Relaxed structures: Fe(110) on TaC(001) (rock salt structure)

The metal film is strained to fit the substrate, and the learned potential PET-MAD placed it. DFT then relaxed the substrate's upper half and the film's two nearest planes, with the rest of the film rigid.

The substrate's slab alone (24 C and 24 Ta atoms), relaxed in r2SCAN+rVV10:
48
Lattice="3.1496 6.2993 0 -6.2993 6.2993 0 0 0 25.445" pbc="T T F"
C -1.576 4.723 5.5
C 1.574 4.723 5.5
C -4.726 7.873 5.5
C -1.576 7.873 5.5
C 1.574 7.873 5.5
C -1.576 11.023 5.5
Ta -0.001 3.149 5.703
Ta -3.15 6.298 5.703
Ta -0.001 6.298 5.703
Ta 3.149 6.298 5.703
Ta -3.15 9.448 5.703
Ta -0.001 9.448 5.703
C 0 0 7.799
Ta -1.575 1.575 7.799
C -3.15 3.15 7.799
C 0 3.15 7.799
Ta -4.724 4.724 7.799
Ta -1.575 4.724 7.799
Ta 1.575 4.724 7.799
C -3.15 6.299 7.799
C 0 6.299 7.799
Ta -4.724 7.874 7.799
Ta -1.575 7.874 7.799
C -3.15 9.449 7.799
Ta 0 0 9.931
Ta -3.15 3.15 9.931
Ta 0 3.15 9.931
Ta -3.15 6.3 9.931
Ta 0 6.3 9.931
Ta -3.15 9.449 9.931
C -1.575 1.575 10.059
C -4.725 4.725 10.059
C -1.575 4.725 10.059
C 1.575 4.725 10.059
C -4.725 7.875 10.059
C -1.575 7.875 10.059
Ta -1.575 1.575 12.102
Ta -4.725 4.725 12.102
Ta -1.575 4.725 12.102
Ta 1.575 4.725 12.102
Ta -4.725 7.875 12.102
Ta -1.575 7.875 12.102
C 0 0.001 12.292
C -3.15 3.15 12.292
C 0 3.15 12.292
C -3.15 6.3 12.292
C 0 6.3 12.292
C -3.15 9.449 12.292

The strained film alone (40 Fe atoms), relaxed in r2SCAN+rVV10:
40
Lattice="3.1496 6.2993 0 -6.2993 6.2993 0 0 0 25.445" pbc="T T F"
Fe 0.849 2.412 14.604
Fe -1.356 3.671 14.604
Fe -3.56 4.931 14.604
Fe 1.164 4.931 14.604
Fe -5.765 6.191 14.604
Fe -1.041 6.191 14.604
Fe -3.245 7.451 14.604
Fe 1.479 7.451 14.604
Fe -0.726 8.711 14.604
Fe -2.93 9.971 14.604
Fe -0.411 1.78 16.581
Fe -2.615 3.04 16.581
Fe -0.096 4.3 16.581
Fe -2.3 5.56 16.581
Fe 2.424 5.56 16.581
Fe -4.505 6.82 16.581
Fe 0.219 6.82 16.581
Fe -1.986 8.08 16.581
Fe -4.19 9.339 16.581
Fe -1.671 10.599 16.581
Fe 0.861 2.386 18.595
Fe -1.343 3.645 18.595
Fe -3.548 4.905 18.595
Fe 1.176 4.905 18.595
Fe -5.753 6.165 18.595
Fe -1.028 6.165 18.595
Fe -3.233 7.425 18.595
Fe 1.491 7.425 18.595
Fe -0.713 8.685 18.595
Fe -2.918 9.945 18.595
Fe -0.398 1.756 20.614
Fe -2.603 3.015 20.614
Fe -0.084 4.275 20.614
Fe -2.288 5.535 20.614
Fe 2.436 5.535 20.614
Fe -4.493 6.795 20.614
Fe 0.231 6.795 20.614
Fe -1.973 8.055 20.614
Fe -4.178 9.315 20.614
Fe -1.658 10.575 20.614
